Relaxed structures from a DFT study of Co substituting for Si at the coincidence interface of B20 CoSi(001) with Ta-terminated WC-type TaN(0001)

They can include metastable forms and reference structures, such as a clean host or a free molecule. Learned potentials proposed many of the starting structures, and made any amorphous part.

A periodic cell (Co81N63Si79Ta84, net moment 6 μB), relaxed in r2SCAN with the first 74 atoms held:
307
Lattice="8.7644 0 0 -4.3822 17.5288 0 -0.3116 -1.0505 22.454" pbc="T T T"
Co 3.882 3.992 0.503
Co -0.502 4.121 0.508
Co 3.947 8.681 0.545
Co -0.561 8.758 0.528
Si 7.466 1.862 0.631
Si 3.067 6.29 0.577
Si -1.336 6.476 0.585
Si 2.982 1.716 0.663
Si 3.086 10.933 0.671
Si -1.466 11.014 0.71
Co -0.606 13.179 0.732
Co -0.593 17.106 0.742
Co 4.016 17.264 0.721
Co 4.055 13.082 0.756
Si 3.081 15.164 0.82
Si 1.692 13.062 0.906
Si -1.637 15.138 0.925
Si 1.684 17.248 0.906
Si 1.688 8.6 0.998
Si 1.69 4.043 1.128
Si 6.053 4.155 1.085
Co 0.833 6.434 1.306
Co 5.19 6.435 1.349
Si 6.054 8.641 1.275
Co 0.816 10.894 1.315
Co 5.2 1.917 1.366
Co 0.803 1.946 1.489
Co 0.853 15.151 1.524
Si -2.711 17.23 1.525
Co 5.17 10.843 1.577
Si -2.705 12.961 1.594
Co -3.662 15.147 1.78
N -0.018 4.941 19.437
N -0.019 -0.039 19.543
N 2.909 -0.026 19.532
N 5.828 0.007 19.532
N 7.292 2.448 19.5
N 1.429 2.474 19.473
N 4.379 2.505 19.486
N 2.913 4.954 19.464
N 5.825 4.983 19.461
N -1.473 7.415 19.494
N 1.437 7.44 19.463
N 4.38 7.473 19.518
N 0.001 9.927 19.483
N 2.921 9.933 19.542
N -2.922 9.959 19.544
N -1.463 12.439 19.6
N 1.44 12.474 19.552
N 4.381 12.469 19.633
N -2.93 14.991 19.624
N 0.008 15.025 19.561
N 2.909 14.967 19.618
Ta -1.467 4.138 20.834
Ta 2.89 1.722 20.862
Ta 2.886 6.648 20.875
Ta -1.422 9.074 20.869
Ta 4.372 -0.806 21.004
Ta 7.263 -0.847 20.96
Ta 0.023 1.628 21.005
Ta 5.803 1.726 21.044
Ta 1.437 4.118 21.017
Ta 4.364 4.226 20.956
Ta 0.008 6.552 20.969
Ta 5.821 6.644 21.05
Ta 1.441 9.048 21.025
Ta 4.381 9.159 21.033
Ta 0.008 11.543 21.02
Ta 2.894 11.606 20.99
Ta -1.439 14.159 20.99
Ta 1.46 -0.855 21.132
Ta 1.414 14.095 21.057
Ta -2.907 11.592 21.153
Ta 4.412 14.145 21.185
Co -1.405 5.434 2.612
Co 2.978 5.408 2.642
Co 7.317 1.002 2.736
Si 3.878 3.245 2.735
Si -0.541 3.276 2.734
Si -0.503 7.728 2.696
Si 3.863 7.709 2.715
Co 2.943 9.841 2.707
Co -1.388 9.892 2.747
Co 3.019 1.017 2.824
Si -0.47 12.109 2.858
Si 3.829 12.086 2.905
Co 2.924 14.167 2.886
Si -0.495 16.397 2.942
Co -1.388 14.211 2.985
Si 3.8 16.45 2.963
Si 0.838 5.473 3.451
Si 5.239 5.486 3.465
Si 0.838 9.91 3.519
Si 0.827 1.085 3.639
Si 5.23 1.069 3.601
Co 1.731 3.219 3.601
Co 6.107 3.219 3.604
Co 1.717 7.632 3.577
Co 6.12 7.668 3.569
Si 5.233 9.891 3.627
Si 0.839 14.232 3.714
Co -2.648 12.017 3.788
Co 1.712 12.003 3.79
Si -3.548 14.243 3.825
Co 1.711 16.347 3.808
Co -2.66 16.38 3.83
Co 3.937 4.178 4.838
Co -0.475 4.182 4.851
Si -1.335 6.322 4.853
Si 3.047 6.316 4.856
Co 3.924 8.546 4.882
Co -0.449 8.566 4.857
Co 3.929 -0.217 5.046
Co 8.275 -0.208 5.04
Si 3.04 1.93 4.988
Si 7.404 1.93 4.982
Si -1.318 10.696 5.035
Si 3.044 10.674 5.037
Co -0.455 12.918 5.081
Co 3.893 12.912 5.067
Si -1.344 15.074 5.158
Si 3.024 15.06 5.151
Si 1.648 4.11 5.683
Co 0.767 6.393 5.729
Co 5.223 6.401 5.68
Si 1.682 8.515 5.737
Co 0.775 1.968 5.846
Si 6.042 4.145 5.777
Si 6.085 8.52 5.768
Si 1.642 -0.262 5.909
Co 5.201 1.973 5.851
Co 0.793 10.743 5.912
Co 5.181 10.748 5.923
Si -2.713 12.871 5.95
Si 1.674 12.869 5.94
Si 1.663 17.247 5.905
Co -3.601 15.117 6.025
Co 0.789 15.112 6.015
Co 2.913 5.434 6.943
Co -1.337 5.457 7
Co 2.973 1.076 7.135
Si 3.919 3.364 7.07
Si 3.924 7.62 7.127
Co 2.984 9.772 7.137
Co 7.36 1.045 7.155
Si -0.517 3.308 7.174
Si -0.517 7.685 7.167
Co -1.381 9.809 7.162
Si -0.513 12.035 7.336
Si 3.865 12.028 7.339
Co -1.414 14.184 7.29
Co 2.971 14.181 7.287
Si -0.53 16.452 7.3
Si 3.858 16.454 7.365
Co 5.223 5.478 7.827
Co 1.718 3.278 7.901
Si 0.806 5.477 7.882
Co 1.7 7.62 7.928
Si 5.238 1.137 8.017
Si 0.798 1.166 8.039
Co 6.18 3.177 8.035
Co 6.168 7.637 8.034
Si 0.838 9.825 8.036
Si 5.271 9.854 8.029
Co -2.639 11.989 8.203
Co 1.729 11.967 8.161
Si -3.56 14.275 8.16
Si 0.848 14.251 8.151
Co 1.756 16.412 8.198
Co -2.681 16.457 8.158
Co 3.916 4.157 9.137
Si 3.041 6.284 9.178
Co 3.927 8.549 9.237
Si 3.001 2.025 9.338
Co 3.89 -0.106 9.35
Co -0.523 4.236 9.357
Co -0.492 8.521 9.426
Co 8.232 -0.052 9.527
Co -0.506 12.976 9.492
Co 3.857 12.971 9.501
Si 3.028 10.618 9.636
Si -1.378 15.2 9.632
Si -1.393 6.346 9.785
Si -1.352 10.725 9.794
Si 7.361 2.127 9.94
Si 1.907 4.254 9.943
Si 2.988 15.117 9.866
Si 5.975 4.316 9.999
Co 0.927 6.271 10.068
Co 4.998 6.374 10.106
Si 1.826 8.353 10.077
Si 5.973 -0.049 10.228
Si 1.722 0.051 10.187
Co 0.89 2.245 10.155
Co 5.031 2.166 10.157
Si 5.987 8.435 10.172
Co 0.849 10.531 10.287
Co 5.191 10.672 10.292
Si 1.629 12.804 10.26
Si -2.751 12.993 10.262
Co 0.742 15.205 10.314
Co -3.544 15.278 10.332
Ta 4.333 4.14 12.121
Ta 2.88 6.611 12.137
Ta 2.895 1.584 12.167
Ta 7.304 4.049 12.231
Ta 4.316 9.136 12.232
Ta -1.454 9.246 12.233
Ta -0.028 1.514 12.281
Ta 5.842 1.581 12.342
Ta 1.384 4.133 12.31
Ta 5.867 6.642 12.295
Ta -0.058 6.652 12.264
Ta 2.923 11.632 12.26
Ta 0 11.747 12.318
Ta 4.353 14.075 12.339
Ta -1.456 14.168 12.252
Ta 2.928 16.566 12.288
Ta -0.016 16.672 12.294
Ta 1.45 9.22 12.39
Ta -2.941 11.659 12.447
Ta 1.48 14.17 12.427
Ta -2.97 16.59 12.452
N 1.437 2.415 13.706
N 4.355 2.447 13.682
N 5.82 4.942 13.676
N -0.047 4.986 13.733
N 2.898 4.968 13.667
N -1.479 7.514 13.734
N 1.437 7.469 13.715
N 4.368 7.469 13.703
N -0.016 -0.095 13.833
N 2.902 -0.058 13.775
N 5.825 -0.088 13.781
N 7.299 2.442 13.758
N -0.024 10.018 13.777
N 2.92 9.981 13.777
N 5.822 9.961 13.767
N -1.468 12.501 13.82
N 1.449 12.467 13.815
N -2.934 14.927 13.819
N -0.017 14.987 13.792
N 2.93 14.953 13.845
N 4.379 12.457 13.853
Ta 2.904 1.62 15.149
Ta 1.439 4.123 15.144
Ta 4.361 4.124 15.11
Ta 7.282 4.123 15.145
Ta 2.905 6.632 15.123
Ta -0.017 1.612 15.19
Ta 5.824 1.614 15.186
Ta -0.02 6.641 15.155
Ta 5.823 6.632 15.152
Ta -1.477 9.142 15.181
Ta 1.446 9.137 15.202
Ta 4.369 9.132 15.184
Ta -0.012 11.648 15.232
Ta 2.912 11.639 15.232
Ta -1.469 14.143 15.24
Ta -0.016 16.644 15.215
Ta 2.908 16.636 15.232
Ta -2.93 11.639 15.264
Ta 1.451 14.139 15.262
Ta 4.374 14.132 15.27
Ta -2.932 16.633 15.255
N 1.444 2.457 16.607
N 4.365 2.463 16.598
N 7.287 2.451 16.616
N -0.014 4.959 16.59
N 2.905 4.96 16.576
N 5.82 4.962 16.583
N -1.48 7.46 16.608
N 1.447 7.46 16.604
N 4.367 7.464 16.606
N -0.011 9.968 16.645
N -0.014 -0.055 16.673
N 2.908 -0.048 16.655
N 5.828 -0.047 16.659
N 2.915 9.967 16.654
N 5.827 9.964 16.66
N -1.472 12.475 16.699
N 1.454 12.47 16.689
N 4.373 12.471 16.713
N -2.932 14.969 16.713
N -0.013 14.979 16.689
N 2.916 14.971 16.707
Ta 2.907 1.631 18.048
Ta -1.48 4.127 18.023
Ta 1.446 4.129 18.044
Ta 4.367 4.137 18.032
Ta -0.015 6.621 18.044
Ta 2.909 6.626 18.03
Ta -0.017 1.622 18.079
Ta 5.826 1.633 18.081
Ta 5.825 6.631 18.061
Ta -1.474 9.123 18.065
Ta 1.454 9.127 18.085
Ta 4.374 9.132 18.098
Ta -0.008 11.633 18.12
Ta 2.916 11.633 18.131
Ta -1.468 14.143 18.15
Ta 1.451 14.145 18.147
Ta -2.935 16.649 18.148
Ta 2.908 16.649 18.121
Ta -0.012 16.662 18.112
Ta -2.93 11.637 18.164
Ta 4.375 14.14 18.189

A periodic cell (Co81N63Si79Ta84, net moment 9.2 μB), relaxed in r2SCAN with the first 74 atoms held:
307
Lattice="8.7644 0 0 -4.3822 17.5288 0 -0.3116 -1.0505 22.454" pbc="T T T"
Co 3.882 3.992 0.503
Co -0.502 4.121 0.508
Co 3.947 8.681 0.545
Co -0.561 8.758 0.528
Si 7.466 1.862 0.631
Si 3.067 6.29 0.577
Si -1.336 6.476 0.585
Si 2.982 1.716 0.663
Si 3.086 10.933 0.671
Si -1.466 11.014 0.71
Co -0.606 13.179 0.732
Co -0.593 17.106 0.742
Co 4.016 17.264 0.721
Co 4.055 13.082 0.756
Si 3.081 15.164 0.82
Si 1.692 13.062 0.906
Si -1.637 15.138 0.925
Si 1.684 17.248 0.906
Si 1.688 8.6 0.998
Si 1.69 4.043 1.128
Si 6.053 4.155 1.085
Co 0.833 6.434 1.306
Co 5.19 6.435 1.349
Si 6.054 8.641 1.275
Co 0.816 10.894 1.315
Co 5.2 1.917 1.366
Co 0.803 1.946 1.489
Co 0.853 15.151 1.524
Si -2.711 17.23 1.525
Co 5.17 10.843 1.577
Si -2.705 12.961 1.594
Co -3.662 15.147 1.78
N -0.018 4.941 19.437
N -0.019 -0.039 19.543
N 2.909 -0.026 19.532
N 5.828 0.007 19.532
N 7.292 2.448 19.5
N 1.429 2.474 19.473
N 4.379 2.505 19.486
N 2.913 4.954 19.464
N 5.825 4.983 19.461
N -1.473 7.415 19.494
N 1.437 7.44 19.463
N 4.38 7.473 19.518
N 0.001 9.927 19.483
N 2.921 9.933 19.542
N -2.922 9.959 19.544
N -1.463 12.439 19.6
N 1.44 12.474 19.552
N 4.381 12.469 19.633
N -2.93 14.991 19.624
N 0.008 15.025 19.561
N 2.909 14.967 19.618
Ta -1.467 4.138 20.834
Ta 2.89 1.722 20.862
Ta 2.886 6.648 20.875
Ta -1.422 9.074 20.869
Ta 4.372 -0.806 21.004
Ta 7.263 -0.847 20.96
Ta 0.023 1.628 21.005
Ta 5.803 1.726 21.044
Ta 1.437 4.118 21.017
Ta 4.364 4.226 20.956
Ta 0.008 6.552 20.969
Ta 5.821 6.644 21.05
Ta 1.441 9.048 21.025
Ta 4.381 9.159 21.033
Ta 0.008 11.543 21.02
Ta 2.894 11.606 20.99
Ta -1.439 14.159 20.99
Ta 1.46 -0.855 21.132
Ta 1.414 14.095 21.057
Ta -2.907 11.592 21.153
Ta 4.412 14.145 21.185
Co -1.412 5.438 2.615
Co 2.976 5.406 2.646
Co 7.318 0.997 2.731
Si 3.87 3.241 2.729
Si -0.537 3.277 2.726
Si -0.504 7.727 2.703
Si 3.854 7.71 2.713
Co 2.938 9.845 2.705
Co -1.39 9.892 2.744
Co 3.02 1.01 2.822
Si -0.47 12.106 2.859
Si 3.823 12.084 2.904
Co 2.923 14.166 2.886
Si -0.495 16.391 2.945
Co -1.388 14.206 2.99
Si 3.797 16.445 2.963
Si 0.836 5.479 3.458
Si 5.23 5.484 3.474
Si 0.831 9.897 3.524
Si 0.825 1.081 3.633
Si 5.23 1.054 3.591
Co 1.731 3.216 3.606
Co 6.102 3.21 3.569
Co 1.718 7.636 3.571
Co 6.114 7.647 3.572
Si 5.229 9.881 3.623
Si 0.84 14.228 3.721
Co -2.649 12.014 3.786
Co 1.706 12 3.787
Si -3.552 14.243 3.825
Co 1.709 16.341 3.812
Co -2.659 16.376 3.835
Co -0.486 4.167 4.828
Co 3.93 4.16 4.835
Si -1.344 6.314 4.87
Si 3.037 6.31 4.864
Co 3.908 8.549 4.883
Co -0.474 8.559 4.874
Co 8.277 -0.204 5.043
Si 3.035 1.914 4.974
Si 7.403 1.924 4.958
Si -1.328 10.688 5.032
Si 3.035 10.672 5.03
Co 3.931 -0.225 5.052
Co -0.462 12.916 5.078
Co 3.897 12.908 5.068
Si -1.337 15.068 5.173
Si 3.021 15.057 5.154
Si 1.645 4.133 5.683
Si 6.063 4.115 5.697
Co 0.771 6.365 5.731
Co 5.188 6.374 5.74
Si 1.656 8.499 5.735
Co 0.763 1.974 5.839
Co 5.203 1.967 5.845
Si 6.066 8.495 5.765
Si 1.636 -0.261 5.907
Co 0.775 10.74 5.91
Co 5.186 10.741 5.925
Si 1.666 12.858 5.939
Si 1.661 17.232 5.912
Si -2.709 12.872 5.95
Co -3.605 15.12 6.023
Co 0.803 15.096 6.064
Si 3.857 3.306 7.038
Co -1.399 5.426 7.003
Co 2.97 5.444 6.972
Co 2.962 1.072 7.135
Co 7.353 1.056 7.14
Si 3.867 7.674 7.102
Co 2.957 9.784 7.126
Si -0.526 3.32 7.159
Si -0.538 7.648 7.165
Co -1.413 9.783 7.156
Si -0.508 12.037 7.349
Si 3.854 12.014 7.316
Co -1.413 14.172 7.312
Co 2.96 14.166 7.284
Si -0.531 16.437 7.309
Si 3.86 16.461 7.373
Si 5.272 5.517 7.843
Co 1.704 3.295 7.893
Si 0.794 5.477 7.876
Co 1.671 7.612 7.932
Si 0.789 1.185 8.04
Si 5.239 1.162 8.011
Co 6.157 3.245 7.989
Co 6.139 7.59 8.038
Si 0.812 9.808 8.019
Si 5.25 9.844 8.029
Co 1.724 11.933 8.145
Si -3.548 14.306 8.149
Co -2.632 11.962 8.198
Co 1.764 16.404 8.207
Co -2.684 16.484 8.157
Si 0.898 14.206 8.256
Co 3.966 4.225 9.055
Si 3.019 6.316 9.208
Co 3.909 8.551 9.238
Co 3.886 -0.087 9.329
Si 3.008 2.05 9.324
Co -0.541 4.249 9.349
Co -0.516 8.506 9.406
Co 3.943 12.972 9.442
Co 8.224 -0.023 9.518
Co -0.54 12.971 9.538
Si -1.392 15.207 9.617
Si 3.006 10.657 9.671
Si -1.364 10.717 9.793
Si 1.952 4.264 9.941
Si -1.386 6.344 9.934
Si 7.369 2.142 9.958
Si 5.98 4.295 10.041
Si 2.931 14.998 9.964
Co 5.036 2.183 10.132
Co 0.922 6.257 10.075
Co 5.007 6.364 10.082
Si 1.797 8.356 10.078
Si 5.97 -0.025 10.222
Si 1.712 0.072 10.187
Co 0.9 2.272 10.151
Si 5.97 8.434 10.165
Co 0.814 10.522 10.272
Co 5.181 10.671 10.284
Si -2.745 13.006 10.261
Co -3.555 15.307 10.32
Co 0.695 15.291 10.329
Co 1.715 12.845 10.384
Ta 4.338 4.154 12.121
Ta 2.893 6.626 12.136
Ta 2.897 1.597 12.161
Ta 7.317 4.062 12.245
Ta 4.323 9.141 12.237
Ta -1.441 9.253 12.225
Ta -1.448 14.183 12.249
Ta -0.023 1.524 12.28
Ta 5.844 1.601 12.339
Ta 1.398 4.142 12.308
Ta 5.869 6.65 12.302
Ta -0.043 6.662 12.287
Ta 2.934 11.617 12.283
Ta 0.008 11.741 12.311
Ta 4.335 14.086 12.323
Ta 2.917 16.579 12.284
Ta -0.019 16.686 12.302
Ta 1.453 9.224 12.395
Ta -2.94 11.662 12.436
Ta 1.474 14.17 12.401
Ta -2.972 16.592 12.448
N 1.44 2.423 13.705
N 4.357 2.456 13.681
N 5.825 4.949 13.68
N -0.038 4.991 13.74
N 2.904 4.974 13.668
N -1.475 7.513 13.737
N 1.446 7.475 13.727
N 4.371 7.472 13.711
N -0.017 -0.091 13.828
N 2.897 -0.051 13.775
N 5.824 -0.078 13.779
N 7.303 2.448 13.758
N -0.02 10.018 13.779
N 2.922 9.981 13.791
N 5.826 9.964 13.764
N -1.465 12.506 13.812
N 1.445 12.475 13.807
N 4.377 12.459 13.847
N -2.939 14.932 13.813
N -0.024 14.995 13.793
N 2.927 14.953 13.834
Ta 2.905 1.624 15.148
Ta 1.443 4.126 15.146
Ta 4.364 4.128 15.112
Ta 2.909 6.636 15.128
Ta -0.016 1.615 15.188
Ta 5.825 1.618 15.185
Ta 7.286 4.126 15.15
Ta -0.017 6.644 15.163
Ta 5.826 6.636 15.157
Ta -1.474 9.147 15.181
Ta 1.449 9.14 15.207
Ta 4.372 9.135 15.187
Ta 2.912 11.643 15.234
Ta -0.012 11.653 15.229
Ta -1.472 14.147 15.235
Ta -0.018 16.649 15.215
Ta 2.906 16.639 15.227
Ta -2.929 11.643 15.259
Ta 1.448 14.144 15.254
Ta 4.373 14.135 15.262
Ta -2.934 16.637 15.252
N 1.445 2.459 16.607
N 4.366 2.465 16.598
N 7.288 2.452 16.617
N -0.012 4.96 16.593
N 2.908 4.962 16.578
N 5.822 4.964 16.586
N -1.478 7.464 16.611
N 1.45 7.463 16.608
N 4.37 7.466 16.609
N -0.01 9.971 16.646
N -0.015 -0.053 16.671
N 2.907 -0.045 16.654
N 5.829 -0.045 16.657
N 2.917 9.969 16.657
N 5.829 9.968 16.659
N -1.472 12.479 16.697
N 1.453 12.475 16.686
N 4.374 12.475 16.711
N -2.934 14.971 16.71
N -0.014 14.982 16.686
N 2.915 14.973 16.702
Ta 2.907 1.632 18.048
Ta -1.48 4.127 18.024
Ta 1.447 4.13 18.045
Ta 4.368 4.137 18.033
Ta -0.013 6.623 18.046
Ta 2.911 6.627 18.032
Ta -0.017 1.622 18.079
Ta 5.827 1.633 18.081
Ta 5.826 6.632 18.063
Ta -1.473 9.125 18.066
Ta 1.455 9.128 18.087
Ta 4.376 9.134 18.1
Ta -0.008 11.635 18.119
Ta 2.916 11.635 18.131
Ta -1.468 14.145 18.148
Ta 1.451 14.146 18.145
Ta -2.935 16.65 18.146
Ta -0.012 16.663 18.111
Ta 2.908 16.65 18.119
Ta -2.93 11.638 18.162
Ta 4.374 14.142 18.186

A periodic cell (Co81N63Si79Ta84, net moment 1.3 μB), relaxed in r2SCAN with the first 74 atoms held:
307
Lattice="8.7644 0 0 -4.3822 17.5288 0 -0.3116 -1.0505 22.454" pbc="T T T"
Co 3.882 3.992 0.503
Co -0.502 4.121 0.508
Co 3.947 8.681 0.545
Co -0.561 8.758 0.528
Si 7.466 1.862 0.631
Si 3.067 6.29 0.577
Si -1.336 6.476 0.585
Si 2.982 1.716 0.663
Si 3.086 10.933 0.671
Si -1.466 11.014 0.71
Co -0.606 13.179 0.732
Co -0.593 17.106 0.742
Co 4.016 17.264 0.721
Co 4.055 13.082 0.756
Si 3.081 15.164 0.82
Si 1.692 13.062 0.906
Si -1.637 15.138 0.925
Si 1.684 17.248 0.906
Si 1.688 8.6 0.998
Si 1.69 4.043 1.128
Si 6.053 4.155 1.085
Co 0.833 6.434 1.306
Co 5.19 6.435 1.349
Si 6.054 8.641 1.275
Co 0.816 10.894 1.315
Co 5.2 1.917 1.366
Co 0.803 1.946 1.489
Co 0.853 15.151 1.524
Si -2.711 17.23 1.525
Co 5.17 10.843 1.577
Si -2.705 12.961 1.594
Co -3.662 15.147 1.78
N -0.018 4.941 19.437
N -0.019 -0.039 19.543
N 2.909 -0.026 19.532
N 5.828 0.007 19.532
N 7.292 2.448 19.5
N 1.429 2.474 19.473
N 4.379 2.505 19.486
N 2.913 4.954 19.464
N 5.825 4.983 19.461
N -1.473 7.415 19.494
N 1.437 7.44 19.463
N 4.38 7.473 19.518
N 0.001 9.927 19.483
N 2.921 9.933 19.542
N -2.922 9.959 19.544
N -1.463 12.439 19.6
N 1.44 12.474 19.552
N 4.381 12.469 19.633
N -2.93 14.991 19.624
N 0.008 15.025 19.561
N 2.909 14.967 19.618
Ta -1.467 4.138 20.834
Ta 2.89 1.722 20.862
Ta 2.886 6.648 20.875
Ta -1.422 9.074 20.869
Ta 4.372 -0.806 21.004
Ta 7.263 -0.847 20.96
Ta 0.023 1.628 21.005
Ta 5.803 1.726 21.044
Ta 1.437 4.118 21.017
Ta 4.364 4.226 20.956
Ta 0.008 6.552 20.969
Ta 5.821 6.644 21.05
Ta 1.441 9.048 21.025
Ta 4.381 9.159 21.033
Ta 0.008 11.543 21.02
Ta 2.894 11.606 20.99
Ta -1.439 14.159 20.99
Ta 1.46 -0.855 21.132
Ta 1.414 14.095 21.057
Ta -2.907 11.592 21.153
Ta 4.412 14.145 21.185
Co -1.415 5.436 2.617
Co 2.974 5.405 2.647
Co 7.317 0.998 2.733
Si 3.872 3.241 2.731
Si -0.543 3.277 2.728
Si -0.511 7.725 2.703
Si 3.854 7.703 2.716
Co 2.925 9.845 2.698
Co -1.396 9.894 2.744
Co 3.011 1.013 2.825
Si -0.484 12.105 2.858
Si 3.822 12.084 2.898
Co 2.916 14.162 2.889
Si -0.495 16.395 2.944
Co -1.398 14.211 2.989
Si 3.789 16.444 2.96
Si 0.832 5.477 3.459
Si 5.227 5.479 3.476
Si 0.82 9.889 3.529
Si 0.82 1.085 3.638
Si 5.229 1.057 3.599
Co 1.729 3.212 3.606
Co 6.101 3.204 3.577
Co 1.715 7.633 3.577
Co 6.107 7.647 3.575
Si 5.223 9.876 3.624
Si 0.83 14.235 3.716
Co -2.659 12.009 3.788
Co 1.705 11.984 3.78
Si -3.56 14.238 3.823
Co 1.708 16.346 3.816
Co -2.667 16.373 3.84
Co -0.491 4.166 4.833
Co 3.928 4.154 4.842
Si -1.351 6.311 4.871
Si 3.037 6.304 4.865
Co 3.901 8.547 4.883
Co -0.478 8.554 4.878
Co 3.921 -0.213 5.047
Co 8.283 -0.211 5.045
Si 3.037 1.917 4.989
Si 7.394 1.92 4.973
Si -1.338 10.68 5.034
Si 3.03 10.664 5.038
Co -0.468 12.91 5.071
Co 3.884 12.9 5.063
Si -1.349 15.069 5.168
Si 3.01 15.052 5.15
Si 1.643 4.127 5.685
Si 6.055 4.101 5.713
Co 0.767 6.362 5.728
Co 5.182 6.37 5.737
Si 1.654 8.5 5.742
Co 0.761 1.974 5.842
Si 6.058 8.493 5.766
Si 1.64 -0.261 5.915
Co 5.202 1.937 5.879
Co 0.763 10.736 5.907
Co 5.17 10.74 5.924
Si 1.655 12.855 5.942
Si 1.651 17.234 5.924
Si -2.722 12.862 5.954
Co -3.611 15.117 6.02
Co 0.78 15.101 6.02
Co -1.393 5.43 6.996
Co 2.964 5.44 6.971
Si 3.87 3.294 7.051
Si 3.865 7.674 7.101
Co 2.954 9.79 7.141
Co 7.366 1.041 7.154
Co 2.975 1.058 7.152
Si -0.535 3.316 7.17
Si -0.539 7.645 7.167
Co -1.407 9.773 7.157
Si -0.534 12.027 7.336
Si 3.853 12.022 7.346
Co -1.436 14.181 7.294
Co 2.961 14.165 7.272
Si -0.52 16.449 7.319
Si 3.857 16.447 7.37
Si 5.274 5.514 7.835
Co 1.708 3.3 7.893
Si 0.783 5.469 7.877
Co 1.667 7.608 7.933
Si 0.805 1.188 8.028
Co 6.142 3.234 7.997
Co 6.135 7.591 8.037
Si 0.813 9.816 8.032
Si 5.25 9.848 8.034
Si 5.305 1.119 8.132
Si 0.834 14.231 8.143
Co -2.655 11.978 8.203
Co 1.714 11.957 8.165
Si -3.576 14.27 8.159
Co 1.749 16.382 8.196
Co -2.674 16.456 8.16
Co 3.955 4.239 9.052
Si 3.012 6.316 9.21
Co 3.908 8.537 9.239
Si 3.006 2.05 9.322
Co 3.869 -0.102 9.385
Co -0.543 4.223 9.366
Co -0.514 8.507 9.408
Co 8.317 -0.04 9.502
Co -0.524 12.958 9.489
Co 3.833 12.986 9.504
Si -1.395 15.185 9.624
Si 3.008 10.611 9.652
Si -1.371 10.719 9.799
Si 1.945 4.267 9.935
Si -1.385 6.339 9.917
Si 2.956 15.17 9.917
Si 7.338 2.076 9.96
Si 5.985 4.307 10.025
Co 0.897 2.276 10.15
Co 0.912 6.247 10.067
Co 5.008 6.36 10.075
Si 1.785 8.342 10.086
Si 1.721 0.076 10.186
Co 4.997 2.255 10.168
Si 5.97 8.43 10.166
Co 0.826 10.526 10.286
Co 5.173 10.667 10.29
Si 1.612 12.813 10.261
Si -2.768 12.994 10.259
Co 0.703 15.183 10.295
Co -3.55 15.276 10.322
Co 6.039 -0.011 10.351
Ta 4.34 4.156 12.123
Ta 2.889 6.634 12.131
Ta 2.916 1.598 12.16
Ta 7.314 4.043 12.228
Ta 4.324 9.144 12.242
Ta -1.45 9.248 12.227
Ta -1.448 14.177 12.247
Ta -0.02 1.525 12.277
Ta 5.85 1.589 12.338
Ta 1.396 4.14 12.303
Ta 5.869 6.645 12.297
Ta -0.042 6.666 12.28
Ta 2.925 11.64 12.258
Ta 0 11.75 12.319
Ta 4.351 14.086 12.336
Ta 2.943 16.573 12.305
Ta 0.004 16.671 12.271
Ta 1.459 9.23 12.396
Ta -2.94 11.665 12.447
Ta 1.481 14.181 12.425
Ta -2.959 16.591 12.441
N 1.442 2.422 13.703
N 4.354 2.453 13.685
N 5.825 4.946 13.676
N -0.038 4.99 13.732
N 2.903 4.973 13.664
N -1.477 7.515 13.733
N 1.445 7.479 13.723
N 4.373 7.474 13.709
N -0.01 -0.09 13.831
N 2.913 -0.051 13.767
N 5.831 -0.08 13.772
N 7.306 2.444 13.757
N -0.023 10.021 13.777
N 2.927 9.987 13.782
N 5.826 9.965 13.766
N -1.465 12.504 13.819
N 1.451 12.472 13.815
N -2.931 14.931 13.816
N -0.011 14.988 13.789
N 4.382 12.46 13.851
N 2.932 14.958 13.851
Ta 2.908 1.623 15.144
Ta 1.443 4.127 15.142
Ta 4.364 4.127 15.11
Ta 7.286 4.125 15.144
Ta 2.909 6.635 15.124
Ta -0.011 1.615 15.186
Ta 5.826 1.617 15.182
Ta -0.016 6.644 15.159
Ta 5.827 6.635 15.154
Ta -1.473 9.146 15.181
Ta 1.45 9.142 15.206
Ta 4.373 9.136 15.187
Ta 2.915 11.643 15.233
Ta -0.01 11.652 15.232
Ta -1.466 14.147 15.237
Ta -2.926 16.637 15.25
Ta -0.012 16.647 15.208
Ta 2.913 16.64 15.233
Ta -2.927 11.643 15.264
Ta 1.455 14.142 15.261
Ta 4.377 14.135 15.269
N 1.447 2.46 16.606
N 4.367 2.465 16.597
N 7.29 2.453 16.615
N -0.012 4.96 16.59
N 2.908 4.962 16.575
N 5.823 4.963 16.584
N -1.478 7.463 16.609
N 1.45 7.463 16.605
N 4.37 7.466 16.607
N -0.009 9.971 16.646
N -0.009 -0.052 16.672
N 2.911 -0.045 16.652
N 5.83 -0.045 16.656
N 2.917 9.97 16.656
N 5.83 9.967 16.66
N -1.47 12.478 16.698
N 1.455 12.473 16.69
N 4.375 12.474 16.713
N -2.93 14.972 16.711
N -0.011 14.982 16.687
N 2.919 14.972 16.708
Ta 2.909 1.632 18.046
Ta -1.479 4.127 18.023
Ta 1.447 4.13 18.043
Ta 4.368 4.137 18.032
Ta -0.013 6.622 18.044
Ta 2.911 6.627 18.031
Ta -0.015 1.623 18.078
Ta 5.828 1.634 18.079
Ta 5.827 6.631 18.061
Ta -1.473 9.125 18.066
Ta 1.455 9.128 18.086
Ta 4.376 9.133 18.099
Ta -0.007 11.635 18.12
Ta 2.917 11.635 18.131
Ta -1.466 14.145 18.149
Ta 1.453 14.146 18.147
Ta -2.933 16.651 18.146
Ta -0.01 16.663 18.11
Ta 2.91 16.651 18.12
Ta -2.929 11.638 18.164
Ta 4.376 14.142 18.189
